Relaxed structures from a DFT study of these cases:
- PCl3 adsorbed on amorphous SiO2 with 4.1 OH per nm²
- the reaction O-H* + PCl3 → O-PCl2* + HCl on amorphous SiO2 with 4.1 OH per nm²

They can include metastable forms and reference structures, such as a clean host or a free molecule. Learned potentials proposed many of the starting structures, and made any amorphous part.

A slab (Cl2H11O60PSi29), relaxed in r2SCAN+rVV10 with the first 34 atoms held:
103
Lattice="12.0481 0 0 -0.1842 12.0409 0 0 0 27.5" pbc="T T F"
H 6.495 8.504 6
H 1.397 2.37 6.221
H 5.891 4.253 6.189
H 11.44 11.547 6.236
O 0.269 11.59 6.618
O 0.771 2.226 6.933
O 8.161 3.645 7.092
H 10.634 4.226 7.212
Si 6.606 3.958 7.436
Si 6.571 8.685 7.449
Si 0.771 0.764 7.654
O 7.192 10.182 7.744
H 2.94 4.14 7.884
Si 9.444 3.98 8.027
O 5.941 2.668 8.148
O 7.549 7.546 8.092
O 5.076 8.57 8.086
O 2.237 0.405 8.21
O 6.488 5.182 8.481
O 9.145 0.083 8.704
O 11.695 0.874 8.784
O 9.067 5.368 8.81
O 3.884 10.753 8.875
O 9.703 2.679 8.951
Si 7.654 6.183 8.968
Si 7.948 10.878 9
Si 3.326 0.06 9.346
Si 10.2 1.178 9.301
Si 4.285 9.267 9.312
O 8.806 9.659 9.647
O 2.968 8.441 9.835
O 6.863 11.426 10.101
O 5.329 9.28 10.562
O 2.308 11.819 10.685
Si 3.007 4.294 9.332
O 2.997 5.89 9.461
O 4.474 1.165 9.663
Si 5.362 2.519 9.671
O 4.383 3.752 9.986
O 1.807 3.578 10.156
O 7.311 6.426 10.529
Si 2.846 7.02 10.577
O 6.517 2.632 10.832
O 10.323 1.078 10.904
Si 9.212 9.469 11.209
O 1.409 6.786 11.291
O 10.705 9.974 11.479
O 11.732 3.244 11.552
O 4.142 7.022 11.567
Si 1.301 3.3 11.675
O 8.997 7.961 11.709
Si 7.105 11.473 11.702
O 9.044 3.165 11.781
Si 10.454 2.339 11.922
Si 4.956 8.399 11.909
Si 7.607 2.443 12.02
Si 7.649 7.089 11.956
Si 2.014 0.274 12.146
O 7.909 0.86 12.096
O 8.21 10.378 12.099
O 1.958 1.907 12.224
O 0.336 11.777 12.365
O 6.407 8.01 12.488
O 1.687 4.564 12.64
O 5.859 11.249 12.707
Si 1.17 6.113 12.759
O 3.953 9.243 12.847
Si 11.451 10.544 12.794
O 7.926 6.041 13.142
O 11.707 6.148 13.348
O 0.265 9.297 13.337
O 2.765 11.609 13.272
O 10.709 1.792 13.409
O 7.183 2.784 13.567
O 1.972 7.152 13.73
O 10.378 11.183 13.856
Si 3.354 10.255 13.961
Si 1.17 8.429 14.377
Si 5.949 11.215 14.352
Si 10.359 0.639 14.483
H 8.023 10.356 14.483
Si 8.244 6.447 14.702
O 9.697 7.17 14.735
Si 7.427 1.766 14.818
O 6.243 0.694 14.875
O 8.806 0.935 14.877
Si 11.192 6.572 14.863
O 2.278 9.481 14.895
O 7.143 10.237 14.861
O 4.571 10.652 14.936
H 7.031 8.314 15.154
O 7.105 7.37 15.354
O 0.134 7.754 15.419
H 7.717 4.447 15.624
O 8.428 5.092 15.57
O 11.312 0.696 15.775
O 11.257 5.305 15.856
H 10.401 4.903 16.057
O 7.295 2.702 16.173
H 11.145 1.373 16.438
P 7.596 2.563 17.751
Cl 9.675 2.864 17.786
Cl 7.542 0.522 18.016
